Relaxed structures: I4/mmm Y2BiO2(103) on P21/m In6S7(001)

2 cells of Y2BiO2(103) on 2 of In6S7(001), with [010] along [010]; the film is strained by +3.1% and +0.8% in the plane and −1.6% along its normal. The learned potential PET-MAD placed the film on the substrate, for up to three pairs of terminations. DFT then relaxed up to 6 Å on each side of the interface, with the rest of the substrate held and the rest of the film rigid, and the same atoms of each slab alone.

The interface (8 Bi, 48 In, 16 O, 56 S and 16 Y atoms), relaxed in r2SCAN+rVV10:
144
Lattice="3.8858 0 0 0 18.2593 0 0 0 60.48" pbc="T T F"
S 2.909 2.043 7.868
S 2.909 11.173 7.868
In 0.966 0.602 8.897
In 0.966 9.731 8.897
S 2.907 8.005 9.095
S 2.907 17.135 9.095
In 2.911 3.387 10
In 2.911 12.517 10
In 2.91 6.072 10.71
In 2.91 15.201 10.71
S 0.969 2.06 11.017
S 0.969 11.19 11.017
S 0.967 6.822 12.185
S 0.967 15.952 12.185
In 2.925 0.191 12.557
In 2.925 9.321 12.557
S 2.914 3.964 13.564
S 2.914 13.094 13.564
In 0.971 5.416 14.404
In 0.971 14.545 14.404
S 0.971 1.024 14.634
S 0.971 10.154 14.634
In 2.914 2.481 15.63
S 2.914 7.007 15.613
In 2.914 11.61 15.63
S 2.914 16.137 15.613
S 0.971 4.149 16.708
In 0.971 8.675 16.692
S 0.971 13.278 16.708
In 0.971 17.805 16.692
S 2.914 1.002 17.687
S 2.914 10.131 17.687
In 2.914 5.74 17.918
In 2.914 14.87 17.918
S 0.971 7.192 18.757
S 0.971 16.322 18.757
In 0.971 1.531 19.953
S 2.914 4.174 19.986
In 0.971 10.66 19.953
S 2.914 13.303 19.986
In 0.971 5.013 21.401
In 0.971 14.143 21.401
S 2.914 8.974 21.624
S 2.914 18.103 21.624
In 0.971 7.532 22.531
In 0.971 16.662 22.531
S 0.971 2.985 23.053
S 0.971 12.114 23.053
In 2.914 1.302 23.797
In 2.914 10.431 23.797
S 2.914 5.826 24.485
S 2.914 14.956 24.485
S 0.971 8.881 24.678
S 0.971 18.011 24.678
In 0.971 4.276 25.366
In 0.971 13.406 25.366
S 2.914 2.593 26.11
S 2.914 11.723 26.11
In 2.914 7.176 26.632
In 2.914 16.305 26.632
S 0.971 5.734 27.539
S 0.971 14.864 27.539
In 2.914 0.565 27.762
In 2.914 9.694 27.762
S 0.971 1.404 29.177
In 2.914 4.047 29.21
S 0.971 10.534 29.177
In 2.914 13.177 29.21
S 2.914 7.516 30.406
S 2.914 16.645 30.406
In 0.971 8.967 31.246
In 0.971 18.097 31.246
S 0.971 4.576 31.476
S 0.971 13.706 31.476
S 2.914 1.429 32.455
In 2.914 6.032 32.472
S 2.914 10.559 32.455
In 2.914 15.162 32.472
In 0.971 3.097 33.534
In 0.971 12.227 33.534
S 0.971 7.7 33.55
S 0.971 16.83 33.55
S 2.914 4.553 34.529
S 2.914 13.683 34.529
In 2.914 0.162 34.76
In 2.914 9.292 34.76
S 0.971 1.614 35.599
S 0.971 10.744 35.599
In 1.033 5.23 36.707
In 0.923 14.353 36.712
S 2.916 7.756 36.856
S 2.912 16.881 36.852
In 0.968 8.516 38.321
In 0.975 17.643 38.318
S 2.844 3.588 38.442
S 2.981 12.714 38.452
In 0.913 2.051 39.033
In 1.028 11.18 39.047
S 1.149 6.641 40.049
S 0.793 15.773 40.048
In 3.08 5.002 40.766
In 2.749 14.134 40.775
S 0.538 2.804 41.378
S 1.397 11.935 41.391
O 3.514 8.844 42.078
O 2.304 17.987 42.072
Y 1.567 8.005 42.588
Y 0.365 17.147 42.579
Y 2.292 1.631 43.082
Y 3.526 10.748 43.084
Bi 3.562 5.548 43.711
Bi 2.255 14.693 43.715
O 0.31 0.737 43.817
O 1.621 9.858 43.821
O 2.116 2.113 45.269
O 3.7 11.24 45.269
Y 0.179 1.22 45.983
Y 1.752 10.347 45.986
Y 2.007 4.136 46.126
Y 3.808 13.265 46.125
Bi 3.765 7.583 46.321
Bi 2.054 16.719 46.325
O 0.066 3.31 46.825
O 1.864 12.439 46.824
O 1.937 4.587 48.289
O 3.88 13.716 48.289
Bi 1.937 0.561 48.941
Y 1.937 6.698 48.936
Bi 3.88 9.691 48.941
Y 3.88 15.828 48.936
Y 3.878 3.751 49.015
Y 1.935 12.88 49.015
O 3.88 5.888 49.681
O 1.937 15.018 49.681
O 1.938 7.081 51.169
O 3.881 16.21 51.169
Bi 1.914 3.082 51.834
Y 3.882 6.28 51.809
Bi 3.857 12.211 51.834
Y 1.939 15.41 51.809
Y 3.882 0.027 51.902
Y 1.94 9.156 51.902
O 3.883 8.356 52.597
O 1.94 17.486 52.597

The strained slab of I4/mmm Y2BiO2(103) alone (8 Bi, 16 O and 16 Y atoms), relaxed in r2SCAN+rVV10:
40
Lattice="3.8858 0 0 0 18.2593 0 0 0 24" pbc="T T F"
O 3.881 8.601 6.996
O 1.939 17.731 6.993
Bi 3.873 4.738 7.712
Y 1.938 7.819 7.701
Bi 1.927 13.87 7.712
Y 3.882 16.948 7.697
Y 1.939 1.564 7.756
Y 3.881 10.694 7.755
O 3.882 0.772 8.398
O 1.938 9.903 8.398
O 1.938 2.008 9.871
O 3.88 11.14 9.87
Y 3.882 1.197 10.625
Y 1.938 4.143 10.55
Y 1.938 10.329 10.624
Y 3.88 13.275 10.55
Bi 3.881 7.389 10.675
Bi 1.938 16.515 10.671
O 3.881 3.303 11.296
O 1.937 12.434 11.295
O 1.938 4.601 12.72
O 3.881 13.731 12.72
Bi 1.938 0.576 13.372
Y 3.879 3.766 13.446
Y 1.939 6.713 13.367
Bi 3.881 9.705 13.372
Y 1.936 12.895 13.446
Y 3.882 15.842 13.367
O 3.881 5.903 14.112
O 1.938 15.033 14.112
O 1.939 7.095 15.6
O 3.882 16.225 15.6
Y 3.883 6.295 16.24
Y 1.94 15.424 16.24
Y 3.884 0.041 16.332
Bi 1.915 3.096 16.265
Y 1.941 9.171 16.332
Bi 3.858 12.226 16.265
O 3.884 8.371 17.028
O 1.941 17.5 17.028
